Relaxed surfaces of GaAlSb2 (P-4m2)

Miller indices refer to the conventional cell with roughly a = 4.4 Å, c = 6.2 Å. A slab's termination, or an adsorbate's site, needn't be the most stable one. Unless it was free, the lattice is the bulk crystal's, which may come from another functional.

A (112) slab (4 Al, 4 Ga and 8 Sb atoms), relaxed in r2SCAN:
16
Lattice="6.156 0 0 0 8.7054 0 0 0 20.8183" pbc="T T F"
Sb 1.484 4.372 6.875
Sb 1.524 8.697 6.85
Al 2.754 2.187 7.683
Ga 2.78 6.526 7.679
Al 0.186 0.005 9.174
Ga 0.171 4.357 9.21
Sb 4.779 2.181 9.377
Sb 4.777 6.532 9.394
Sb 1.701 4.346 11.441
Sb 1.699 8.701 11.425
Ga 3.249 2.171 11.608
Al 3.264 6.523 11.644
Ga 5.858 0.001 13.14
Al 5.832 4.341 13.135
Sb 4.562 2.156 13.944
Sb 4.602 6.536 13.968

A (112) slab with CO added as an adsorbate (4 Al, 1 C, 4 Ga, 1 O and 8 Sb atoms), relaxed in r2SCAN with the first 8 atoms held:
18
Lattice="6.156 0 0 0 8.7054 0 0 0 20.8183" pbc="T T F"
Sb 1.484 4.372 5.625
Sb 1.524 8.697 5.6
Al 2.754 2.187 6.433
Ga 2.78 6.526 6.429
Al 0.186 0.005 7.924
Ga 0.171 4.357 7.96
Sb 4.779 2.181 8.127
Sb 4.777 6.532 8.144
Sb 1.695 0.025 10.178
Sb 1.703 4.375 10.169
Ga 3.247 2.2 10.352
Al 3.262 6.552 10.383
Ga 5.849 0.039 11.887
Al 5.959 4.379 12.023
Sb 4.545 2.188 12.681
Sb 4.585 6.587 12.711
C 0.951 4.367 13.699
O 1.508 4.356 14.684

A (112) slab with CO added as an adsorbate (4 Al, 1 C, 4 Ga, 1 O and 8 Sb atoms), relaxed in r2SCAN with the first 8 atoms held:
18
Lattice="6.156 0 0 0 8.7054 0 0 0 20.8183" pbc="T T F"
Sb 1.484 4.372 5.625
Sb 1.524 8.697 5.6
Al 2.754 2.187 6.433
Ga 2.78 6.526 6.429
Al 0.186 0.005 7.924
Ga 0.171 4.357 7.96
Sb 4.779 2.181 8.127
Sb 4.777 6.532 8.144
Sb 1.703 8.693 10.147
Sb 1.692 4.334 10.203
Ga 3.248 2.163 10.354
Al 3.259 6.51 10.38
Al 5.82 4.332 11.895
Ga 5.988 8.702 12.008
Sb 4.546 2.146 12.682
Sb 4.587 6.527 12.705
C 0.994 0.003 13.785
O 1.444 0.011 14.822
